Relaxed structures: Pnma SrHfO3(001) on P-4m2 Ga2AsP(100) [zincblende (110)]

1 cell of SrHfO3(001) on 2 of Ga2AsP(100), with [100] along [001]; the film is strained by −3.8% and −4.0% in the plane and +2.8% along its normal. The learned potential PET-MAD placed the film on the substrate, for up to three pairs of terminations. DFT then relaxed up to 6 Å on each side of the interface, with the rest of the substrate held and the rest of the film rigid, and the same atoms of each slab alone.

The strained slab of Pnma SrHfO3(001) alone (14 Hf, 42 O and 14 Sr atoms), relaxed in r2SCAN+rVV10:
70
Lattice="0 5.5611 0 -7.8245 0 0 0 0 33.6" pbc="T T F"
O -7.76 0.11 6.954
O -3.899 0.11 6.951
O -1.916 2.316 7.341
Hf -3.8 1.777 7.898
Hf -0.033 1.778 7.901
O -5.829 2.164 7.851
Sr -5.83 4.645 7.876
Sr -1.917 4.683 7.888
O -3.711 3.455 9.311
O -0.124 3.46 9.307
O -3.498 0.801 9.58
O -0.329 0.805 9.586
O -5.829 5.035 10.341
Sr -5.826 1.966 10.819
Sr -1.917 2.125 10.907
Hf -7.766 4.779 10.872
Hf -3.89 4.781 10.87
O -1.916 4.714 11.334
O -7.416 3.287 12.232
O -4.241 3.299 12.241
O -7.457 0.492 12.496
O -4.202 0.507 12.483
O -1.916 1.951 13.344
Hf -7.785 2.029 13.838
Hf -3.872 2.028 13.837
Sr -5.829 4.719 13.828
Sr -1.917 4.901 13.845
O -5.83 2.092 14.326
O -3.544 3.549 15.19
O -0.29 3.564 15.177
O -3.549 0.769 15.445
O -0.286 0.783 15.457
O -5.831 4.864 16.306
Sr -5.828 1.939 16.807
Sr -1.918 2.119 16.79
Hf -7.785 4.809 16.798
Hf -3.873 4.808 16.799
O -1.916 4.74 17.289
O -7.462 3.272 18.138
O -4.199 3.287 18.151
O -7.457 0.492 18.419
O -4.202 0.507 18.406
O -1.916 1.951 19.267
Hf -7.785 2.029 19.761
Hf -3.872 2.028 19.76
Sr -5.829 4.719 19.751
Sr -1.917 4.901 19.768
O -5.83 2.092 20.25
O -3.544 3.549 21.113
O -0.29 3.564 21.1
O -3.549 0.769 21.368
O -0.286 0.783 21.38
O -5.83 4.866 22.264
Sr -5.829 1.927 22.687
Hf -7.798 4.837 22.736
Hf -3.862 4.835 22.738
Sr -1.921 2.099 22.773
O -1.918 4.601 23.235
O -7.457 3.213 23.992
O -4.212 3.22 24.001
O -7.601 0.555 24.317
O -4.049 0.564 24.312
Hf -7.716 2.262 25.695
Hf -3.939 2.264 25.698
Sr -1.912 4.949 25.71
O -1.914 1.848 25.763
Sr -5.825 4.922 25.753
O -5.826 1.74 26.267
O -7.813 3.932 26.651
O -3.832 3.932 26.654

The interface (12 As, 24 Ga, 14 Hf, 42 O, 12 P and 14 Sr atoms), relaxed in r2SCAN+rVV10:
118
Lattice="0 5.5611 0 -7.8245 0 0 0 0 57.6" pbc="T T F"
P -5.868 2.947 7.224
P -1.956 2.947 7.224
Ga -3.914 1.808 7.765
Ga -0.001 1.808 7.765
Ga -5.863 4.116 9.292
Ga -1.951 4.116 9.292
As -7.82 5.553 9.335
As -3.908 5.553 9.335
Ga -7.823 1.444 11.306
Ga -3.91 1.444 11.306
P -5.867 2.796 11.292
P -1.955 2.796 11.292
As -3.912 0 13.253
As 0 0 13.253
Ga -5.868 4.122 13.253
Ga -1.956 4.122 13.253
Ga -3.912 1.439 15.209
Ga 0 1.439 15.209
P -5.868 2.781 15.209
P -1.956 2.781 15.209
As -3.912 0 17.166
As 0 0 17.166
Ga -5.868 4.122 17.166
Ga -1.956 4.122 17.166
Ga -3.912 1.439 19.122
Ga 0 1.439 19.122
P -5.868 2.781 19.122
P -1.956 2.781 19.122
As -3.912 0 21.078
As 0 0 21.078
Ga -5.868 4.122 21.078
Ga -1.956 4.122 21.078
Ga -3.912 1.439 23.034
Ga 0 1.439 23.034
P -5.868 2.781 23.034
P -1.956 2.781 23.034
As -3.912 0 24.997
As 0 0.022 25.01
Ga -5.877 4.136 24.974
Ga -1.947 4.136 24.974
P -5.863 2.771 26.914
P -1.96 2.77 26.912
Ga -3.912 1.438 26.957
Ga 0.001 1.421 27.012
Ga -5.771 4.224 28.743
Ga -2.045 4.223 28.742
As -7.822 0.011 29.002
As -3.908 0.208 29.03
O -2.096 3.35 30.459
O -5.698 3.351 30.46
Sr -7.806 2.207 31.122
Sr -3.894 2.094 31.626
Hf -5.862 4.851 31.843
Hf -1.922 4.852 31.838
O -7.804 4.478 32.028
O -3.892 5.079 32.172
O -6.171 1.126 32.689
O -1.615 1.126 32.689
O -5.809 3.833 33.544
O -1.975 3.832 33.538
O -3.893 1.795 34.158
Hf -5.838 2.053 34.557
Hf -1.947 2.055 34.554
Sr -7.806 4.886 34.639
Sr -3.89 4.78 34.74
O -7.805 2.043 34.988
O -5.635 0.526 35.959
O -2.151 0.537 35.968
O -5.521 3.255 36.225
O -2.265 3.27 36.212
O -7.804 4.714 37.073
Sr -3.892 1.921 37.557
Sr -7.805 2.103 37.574
Hf -5.848 4.792 37.566
Hf -1.936 4.791 37.566
O -3.894 4.855 38.056
O -6.178 0.766 38.906
O -1.607 0.751 38.919
O -6.174 3.546 39.186
O -1.613 3.532 39.174
O -3.894 2.066 40.035
Hf -5.849 2.011 40.527
Hf -1.937 2.01 40.528
Sr -3.891 4.702 40.536
Sr -7.805 4.882 40.518
O -7.804 1.942 41.018
O -5.525 0.474 41.867
O -2.262 0.489 41.88
O -5.521 3.255 42.148
O -2.265 3.27 42.135
O -7.804 4.714 42.996
Sr -3.892 1.921 43.48
Sr -7.805 2.103 43.497
Hf -5.848 4.792 43.489
Hf -1.936 4.791 43.489
O -3.894 4.855 43.979
O -6.178 0.766 44.829
O -1.607 0.751 44.842
O -6.174 3.546 45.109
O -1.613 3.532 45.097
O -3.893 2.068 45.993
Sr -3.892 4.689 46.416
Hf -5.861 2.039 46.465
Hf -1.925 2.037 46.467
Sr -7.809 4.862 46.502
O -7.806 1.803 46.964
O -5.521 0.414 47.721
O -2.276 0.422 47.73
O -5.664 3.318 48.046
O -2.113 3.327 48.041
Sr -7.8 2.151 49.439
Hf -5.779 5.025 49.424
Hf -2.002 5.027 49.427
Sr -3.888 2.124 49.482
O -7.801 4.611 49.492
O -3.889 4.503 49.995
O -5.876 1.134 50.38
O -1.896 1.134 50.383

The interface (12 As, 24 Ga, 14 Hf, 42 O, 12 P and 14 Sr atoms), relaxed in r2SCAN+rVV10:
118
Lattice="0 5.5611 0 -7.8245 0 0 0 0 57.6" pbc="T T F"
As -3.912 0.17 7.15
As 0 0.17 7.15
Ga -5.869 4.547 7.885
Ga -1.956 4.547 7.885
Ga -7.818 1.435 9.272
Ga -3.906 1.435 9.272
P -5.863 2.784 9.419
P -1.951 2.784 9.419
As -7.821 0.038 11.311
As -3.908 0.038 11.311
Ga -5.864 4.15 11.369
Ga -1.952 4.15 11.369
Ga -3.912 1.439 13.296
Ga 0 1.439 13.296
P -5.868 2.781 13.296
P -1.956 2.781 13.296
As -3.912 0 15.253
As 0 0 15.253
Ga -5.868 4.122 15.253
Ga -1.956 4.122 15.253
Ga -3.912 1.439 17.209
Ga 0 1.439 17.209
P -5.868 2.781 17.209
P -1.956 2.781 17.209
As -3.912 0 19.165
As 0 0 19.165
Ga -5.868 4.122 19.165
Ga -1.956 4.122 19.165
Ga -3.912 1.439 21.121
Ga 0 1.439 21.121
P -5.868 2.781 21.121
P -1.956 2.781 21.121
As -3.912 0 23.077
As 0 0 23.077
Ga -5.868 4.122 23.077
Ga -1.956 4.122 23.077
Ga -3.888 1.502 24.989
P -5.898 2.756 24.994
P -1.915 2.797 25.046
Ga -0.011 1.375 25.098
As -3.918 5.536 26.846
Ga -5.838 4.122 26.9
Ga -1.984 4.119 27.029
As -7.819 0.005 27.17
Ga -3.882 1.298 28.805
Ga -7.737 1.849 28.879
P -5.696 2.98 28.907
P -2.135 2.802 29.001
O -3.622 0.177 30.396
O -7.412 1.741 30.794
Hf -3.345 4.005 31.409
O -1.338 4.212 31.482
Hf -7.293 3.624 31.672
Sr -5.37 0.991 31.818
Sr -1.533 1.031 31.806
O -5.304 3.774 31.957
O -3.1 2.491 32.988
O -3.278 5.209 33.125
O -7.315 5.284 33.065
O -7.631 2.608 33.308
O -5.338 1.333 34.178
Sr -5.323 3.839 34.514
Sr -1.493 3.926 34.511
Hf -7.269 1.057 34.641
Hf -3.407 1.108 34.589
O -1.43 1.026 34.992
O -6.912 5.155 35.98
O -3.72 5.177 35.965
O -6.951 2.357 36.207
O -3.696 2.372 36.194
O -1.41 3.816 37.055
Sr -5.323 1.023 37.539
Hf -7.279 3.894 37.548
Hf -3.366 3.893 37.548
Sr -1.411 1.205 37.556
O -5.324 3.957 38.037
O -7.608 5.429 38.888
O -3.038 5.414 38.901
O -7.604 2.649 39.168
O -3.043 2.634 39.156
O -5.325 1.168 40.017
Hf -7.279 1.113 40.509
Hf -3.367 1.112 40.51
Sr -5.322 3.804 40.518
Sr -1.411 3.984 40.5
O -1.41 1.044 41
O -6.955 5.137 41.849
O -3.692 5.152 41.861
O -6.951 2.357 42.13
O -3.696 2.372 42.117
O -1.41 3.816 42.978
Sr -5.323 1.023 43.462
Sr -1.411 1.205 43.479
Hf -7.279 3.894 43.472
Hf -3.366 3.893 43.471
O -5.324 3.957 43.961
O -7.608 5.429 44.811
O -3.038 5.414 44.824
O -7.604 2.649 45.091
O -3.043 2.634 45.079
O -5.326 1.096 45.934
Hf -3.371 1.087 46.44
Hf -7.274 1.159 46.447
Sr -5.296 3.863 46.398
Sr -1.419 3.958 46.481
O -1.411 1.079 46.906
O -7.029 5.045 47.653
O -3.73 2.585 47.796
O -3.618 5.286 47.979
O -6.989 2.348 48.111
O -1.406 3.857 49.286
Sr -1.397 1.109 49.369
Hf -3.424 3.615 49.419
Hf -7.214 4.111 49.368
Sr -5.296 1.067 49.544
O -5.311 3.926 49.979
O -7.354 0.198 50.386
O -3.281 1.976 50.454

The strained slab of Pnma SrHfO3(001) alone (14 Hf, 42 O and 14 Sr atoms), relaxed in r2SCAN+rVV10:
70
Lattice="0 5.5611 0 -7.8245 0 0 0 0 33.6" pbc="T T F"
O -3.448 0.24 6.874
O -7.191 2.041 6.908
O -1.41 3.884 7.322
Sr -1.419 1.157 7.763
Sr -5.328 1.127 7.943
Hf -7.333 3.682 7.922
Hf -3.299 4.164 7.893
O -5.313 3.907 8.034
O -7.543 5.436 9.198
O -3.081 2.489 9.314
O -3.031 5.185 9.534
O -7.548 2.732 9.623
O -5.313 1.19 10.397
Sr -5.3 3.841 10.824
Hf -7.271 1.086 10.86
Hf -3.353 1.145 10.871
Sr -1.41 3.936 10.904
O -1.399 1.122 11.362
O -6.947 5.142 12.192
O -3.712 5.201 12.266
O -6.942 2.376 12.486
O -3.686 2.392 12.473
O -1.401 3.835 13.334
Sr -5.313 1.042 13.818
Sr -1.402 1.224 13.835
Hf -7.269 3.913 13.828
Hf -3.357 3.912 13.827
O -5.315 3.976 14.317
O -7.599 5.449 15.167
O -3.028 5.433 15.18
O -7.595 2.668 15.447
O -3.034 2.653 15.435
O -5.315 1.187 16.297
Hf -7.27 1.133 16.789
Hf -3.357 1.131 16.789
Sr -5.312 3.823 16.797
Sr -1.402 4.003 16.78
O -1.401 1.063 17.279
O -6.946 5.156 18.128
O -3.683 5.171 18.141
O -6.942 2.376 18.409
O -3.686 2.392 18.396
O -1.401 3.835 19.257
Sr -5.313 1.042 19.741
Sr -1.402 1.224 19.759
Hf -7.269 3.913 19.751
Hf -3.357 3.912 19.75
O -5.315 3.976 20.24
O -7.599 5.449 21.09
O -3.028 5.433 21.103
O -7.595 2.668 21.37
O -3.034 2.653 21.358
O -5.316 1.115 22.213
Hf -3.362 1.107 22.719
Hf -7.264 1.178 22.726
Sr -5.287 3.882 22.677
Sr -1.41 3.977 22.76
O -1.402 1.098 23.185
O -7.019 5.064 23.932
O -3.72 2.604 24.075
O -3.609 5.305 24.258
O -6.979 2.367 24.39
Sr -1.387 1.128 25.648
O -1.396 3.876 25.565
Hf -7.204 4.13 25.647
Hf -3.415 3.634 25.698
Sr -5.286 1.086 25.824
O -5.302 3.945 26.259
O -7.345 0.217 26.665
O -3.271 1.995 26.734
